Relaxed structures: PdAgO3

In PdAgO3, one O atom in 18 (3-fold site) was replaced by C, N or S. All runs used one cell of 30 atoms, in which the atoms and the lattice relaxed.

PdAgO3 (Cmmm), relaxed in HSE06:
{"group": "Cmmm", "cell": {"a": 7.219, "b": 10.427, "c": 3.085}, "sites": [["Ag", "2a", 0, 0, 0], ["Ag", "2b", 0, 0.5, 0], ["O", "4j", 0, 0.1678, 0.5], ["O", "8p", 0.2002, 0.3661, 0], ["Pd", "4f", 0.25, 0.25, 0.5]]}

C substituting for O (3-fold site) in PdAgO3 (Cmmm), 1 in 18, relaxed in r2SCAN:
30
Lattice="3.602 5.2089 -3.1472 3.6421 -5.2067 -3.0974 -7.2417 0.0433 -3.1197" pbc="T T T"
O -0.024 1.756 -7.787
O 0.043 -1.678 -7.714
Ag 3.682 -0.003 -6.275
O -2.147 1.423 -6.265
O 2.139 1.367 -6.335
O -1.542 -3.879 -6.164
O 2.203 -1.378 -6.236
O -2.128 -1.319 -6.233
Ag 7.068 -0.071 -6.237
Ag 0.03 0.034 -6.236
O -1.511 3.86 -6.225
Pd -1.814 -2.59 -4.669
Pd 1.829 -2.577 -4.679
Pd 5.428 -2.567 -4.694
Pd -5.405 -2.543 -4.661
O 0.01 -1.686 -4.676
O -0.005 1.724 -4.682
Pd -1.818 2.62 -4.685
Pd 1.795 2.657 -4.685
O 1.537 -3.798 -3.114
O 2.162 -1.36 -3.112
O -2.137 -1.33 -3.113
Ag -3.652 0.026 -3.082
Ag 0.006 0.025 -3.127
Ag 3.628 0.013 -3.13
O -2.168 1.393 -3.125
O 2.129 1.382 -3.147
C 1.563 3.849 -3.13
O 0.037 -1.674 -1.609
O -0.018 1.755 -1.617

C substituting for O (3-fold site) in PdAgO3 (Cmmm), 1 in 18, relaxed in PBEsol:
30
Lattice="3.5835 5.1632 -3.1449 3.6226 -5.1659 -3.1042 -7.2025 0.0396 -3.1205" pbc="T T T"
O -0.025 1.712 -7.79
O 0.043 -1.648 -7.721
Ag 3.665 -0.013 -6.281
O 2.114 1.341 -6.333
O -2.118 1.4 -6.262
O -1.553 -3.859 -6.17
O 2.175 -1.365 -6.242
O -2.099 -1.311 -6.235
Ag 7.035 -0.072 -6.241
Ag 0.029 0.029 -6.236
O -1.519 3.827 -6.228
Pd -1.806 -2.574 -4.675
Pd 1.819 -2.561 -4.685
Pd -5.378 -2.527 -4.665
Pd 5.399 -2.548 -4.698
O 0.01 -1.66 -4.684
O -0.003 1.688 -4.683
Pd -1.808 2.595 -4.685
Pd 1.788 2.633 -4.686
O 1.544 -3.777 -3.118
O -2.105 -1.317 -3.121
O 2.131 -1.347 -3.119
Ag -3.632 0.021 -3.085
Ag 0.006 0.024 -3.132
Ag 3.607 0.011 -3.131
O -2.137 1.371 -3.125
O 2.098 1.367 -3.144
C 1.579 3.828 -3.13
O 0.038 -1.637 -1.611
O -0.017 1.719 -1.612

C substituting for O (3-fold site) in PdAgO3 (Cmmm), 1 in 18, relaxed in HSE06:
30
Lattice="3.5791 5.1875 -3.1216 3.6153 -5.197 -3.0957 -7.1957 0.0336 -3.1101" pbc="T T T"
O 0.037 -1.726 -7.693
O -0.018 1.769 -7.745
Ag 3.659 -0.011 -6.25
O 2.15 1.375 -6.304
O 2.223 -1.413 -6.224
O -2.148 -1.347 -6.227
Ag 6.897 -0.135 -6.205
Ag 0.033 0.024 -6.229
O -2.162 1.429 -6.238
O -1.47 3.821 -6.195
O -1.501 -3.866 -6.131
Pd -1.799 -2.588 -4.654
Pd 1.819 -2.574 -4.667
Pd 5.394 -2.582 -4.671
O 0.011 -1.7 -4.658
O -0.003 1.731 -4.651
Pd -1.801 2.602 -4.663
Pd 1.784 2.632 -4.668
Pd -5.363 -2.542 -4.65
O 1.51 -3.771 -3.103
O 2.192 -1.381 -3.108
O -2.162 -1.349 -3.104
Ag -3.631 0.022 -3.063
Ag 0.013 0.021 -3.103
Ag 3.61 0.009 -3.123
O -2.191 1.407 -3.102
O 2.157 1.398 -3.127
C 1.539 3.809 -3.11
O 0.03 -1.703 -1.614
O -0.017 1.77 -1.616

N substituting for O (3-fold site) in PdAgO3 (Cmmm), 1 in 18, relaxed in r2SCAN:
30
Lattice="3.6329 5.2095 -3.107 3.636 -5.2016 -3.0905 -7.2694 0.0072 -3.0994" pbc="T T T"
O 0.015 -1.718 -7.703
O -0.006 1.741 -7.729
O -1.539 -3.868 -6.155
O 2.165 -1.377 -6.195
O -2.139 -1.342 -6.2
Ag 0.016 0.012 -6.196
Ag 3.67 -0.033 -6.216
Ag 7.201 -0.003 -6.197
O -2.146 1.38 -6.207
O 2.153 1.363 -6.244
O -1.518 3.848 -6.189
Pd 5.438 -2.572 -4.665
O -0.002 -1.715 -4.652
Pd -1.826 -2.6 -4.641
Pd 1.816 -2.596 -4.647
O -0.004 1.728 -4.646
Pd -1.825 2.6 -4.647
Pd 1.806 2.63 -4.64
O 1.524 -3.837 -3.099
O 2.142 -1.359 -3.099
O -2.141 -1.347 -3.092
Ag -3.658 0.003 -3.073
Ag -0.004 0.005 -3.099
Ag 3.631 0.012 -3.108
O -2.154 1.361 -3.097
O 2.121 1.371 -3.108
N 1.607 3.889 -3.101
O 0.011 -1.717 -1.577
O -0.006 1.748 -1.58
Pd 1.819 -2.598 -1.546

N substituting for O (3-fold site) in PdAgO3 (Cmmm), 1 in 18, relaxed in PBEsol:
30
Lattice="3.6137 5.1678 -3.1076 3.6153 -5.1621 -3.0963 -7.2289 0.0046 -3.1019" pbc="T T T"
O 0.015 -1.684 -7.713
O -0.005 1.699 -7.738
O -1.545 -3.843 -6.166
O 2.137 -1.361 -6.201
O -2.111 -1.333 -6.204
Ag 0.016 0.01 -6.2
Ag 3.651 -0.035 -6.222
Ag 7.155 -0.008 -6.203
O 2.13 1.343 -6.244
O -2.117 1.362 -6.208
O -1.524 3.82 -6.196
Pd 1.806 -2.578 -4.653
Pd 5.408 -2.555 -4.669
O -0.002 -1.684 -4.658
Pd -1.813 2.58 -4.65
Pd -1.816 -2.582 -4.648
O -0.001 1.693 -4.65
Pd 1.798 2.608 -4.643
O 1.53 -3.815 -3.104
O -2.112 -1.335 -3.099
O 2.113 -1.345 -3.104
Ag -3.636 0.001 -3.078
Ag -0.003 0.004 -3.105
Ag 3.611 0.011 -3.109
O -2.123 1.344 -3.1
O 2.094 1.356 -3.109
N 1.605 3.857 -3.103
O 0.012 -1.68 -1.578
O -0.005 1.71 -1.577
Pd 1.808 -2.578 -1.548

N substituting for O (3-fold site) in PdAgO3 (Cmmm), 1 in 18, relaxed in HSE06:
30
Lattice="3.6073 5.1882 -3.0826 3.6173 -5.1898 -3.0738 -7.2304 0.0097 -3.0849" pbc="T T T"
O 0.013 -1.774 -7.637
O 2.178 -1.411 -6.173
O -2.163 -1.344 -6.182
Ag 0.017 0.007 -6.178
Ag 3.649 -0.045 -6.18
Ag 7.113 -0.022 -6.154
O -2.165 1.378 -6.181
O 2.156 1.379 -6.213
O -1.515 -3.854 -6.103
O -1.502 3.822 -6.137
O 3.608 -3.4 -4.669
O -3.613 -3.405 -4.58
Pd -5.415 -2.577 -4.624
Pd -1.817 -2.583 -4.61
Pd 1.806 -2.585 -4.621
O -0.003 -1.73 -4.62
O -0.006 1.739 -4.612
Pd -1.821 2.575 -4.615
Pd 1.795 2.609 -4.614
O 1.513 -3.805 -3.075
O 2.166 -1.363 -3.084
O -2.172 -1.35 -3.068
Ag -0.005 0.004 -3.06
Ag 3.614 0.007 -3.098
O -2.183 1.365 -3.066
O 2.149 1.373 -3.09
N 1.606 3.87 -3.08
Ag -3.653 0.003 -3.042
O 0.009 -1.762 -1.594
Pd 1.794 2.614 -1.565

S substituting for O (3-fold site) in PdAgO3 (Cmmm), 1 in 18, relaxed in r2SCAN:
30
Lattice="3.605 5.2877 -3.1562 3.711 -5.3217 -3.0892 -7.3213 0.0946 -3.1293" pbc="T T T"
Pd -1.792 -2.635 -7.733
O 0.06 -1.807 -7.698
Ag -0.036 0.019 -6.26
Ag 3.54 0.101 -6.271
O 1.984 1.376 -6.344
O -2.173 1.459 -6.287
O -1.511 -3.951 -6.16
O 2.177 -1.408 -6.239
O -2.123 -1.346 -6.21
O -1.558 3.929 -6.245
Pd 1.796 2.633 -4.761
O 3.67 -3.513 -4.679
O -3.662 -3.416 -4.679
Pd -1.829 -2.604 -4.671
Pd 1.845 -2.624 -4.675
O 0.02 -1.755 -4.676
O -0.036 1.78 -4.697
Pd -1.852 2.664 -4.698
O 2.138 1.382 -3.152
O 1.469 -3.815 -3.13
O -2.135 -1.364 -3.128
O 2.168 -1.395 -3.107
Ag -3.656 0.029 -3.101
Ag 0.006 0.023 -3.126
Ag 3.663 -0.024 -3.127
Ag -7.154 0.152 -3.118
O -2.17 1.433 -3.132
S 1.684 4.138 -3.106
Pd 1.847 -2.651 -1.555
O 0.044 -1.797 -1.635

S substituting for O (3-fold site) in PdAgO3 (Cmmm), 1 in 18, relaxed in PBEsol:
30
Lattice="3.587 5.2382 -3.1511 3.6861 -5.278 -3.1019 -7.2793 0.0841 -3.134" pbc="T T T"
Pd -1.785 -2.624 -7.749
O 0.057 -1.78 -7.713
O 2.146 -1.402 -6.252
Ag -0.035 0.01 -6.269
Ag 3.522 0.088 -6.281
O 1.958 1.347 -6.348
O -2.146 1.429 -6.289
Ag -3.439 -5.133 -6.223
O -1.521 -3.931 -6.169
O -2.095 -1.337 -6.225
O -1.56 3.887 -6.25
Pd 1.787 2.602 -4.762
O -3.643 -3.414 -4.688
Pd -1.819 -2.587 -4.682
Pd 1.833 -2.61 -4.685
O 0.018 -1.726 -4.686
O -0.036 1.732 -4.7
Pd -1.841 2.631 -4.699
O 1.475 -3.793 -3.134
O 2.141 -1.381 -3.12
O -2.106 -1.349 -3.137
Ag -3.636 0.021 -3.101
Ag 0.005 0.017 -3.131
Ag 3.641 -0.026 -3.133
O -2.141 1.406 -3.129
O 2.107 1.359 -3.148
S 1.691 4.096 -3.113
Pd 1.835 -2.628 -1.56
O 0.043 -1.761 -1.64
O -0.038 1.768 -1.59

S substituting for O (3-fold site) in PdAgO3 (Cmmm), 1 in 18, relaxed in HSE06:
30
Lattice="3.5857 5.2682 -3.1187 3.6847 -5.3188 -3.088 -7.2761 0.0794 -3.1101" pbc="T T T"
Pd -1.785 -2.657 -7.694
O 2 1.377 -6.294
Ag -3.434 -5.172 -6.185
O -2.143 -1.377 -6.195
O 2.193 -1.449 -6.215
Ag -0.041 -0.002 -6.213
Ag 3.527 0.073 -6.23
O -2.19 1.445 -6.237
O -1.527 3.892 -6.199
O -1.486 -3.961 -6.119
O 3.65 -3.481 -4.667
O -3.642 -3.395 -4.653
Pd 1.831 -2.639 -4.653
O 0.017 -1.817 -4.656
O -0.035 1.816 -4.657
Pd -1.844 2.646 -4.661
Pd 1.785 2.615 -4.728
Pd -1.823 -2.62 -4.65
O -3.638 3.461 -4.588
O 1.453 -3.815 -3.108
O -2.149 -1.386 -3.121
O 2.176 -1.415 -3.1
Ag -3.637 0.015 -3.076
Ag 0.008 0.012 -3.114
Ag 3.637 -0.033 -3.114
O -2.188 1.431 -3.099
O 2.154 1.382 -3.123
S 1.696 4.112 -3.081
Pd 1.832 -2.65 -1.552
O 0.033 -1.833 -1.62
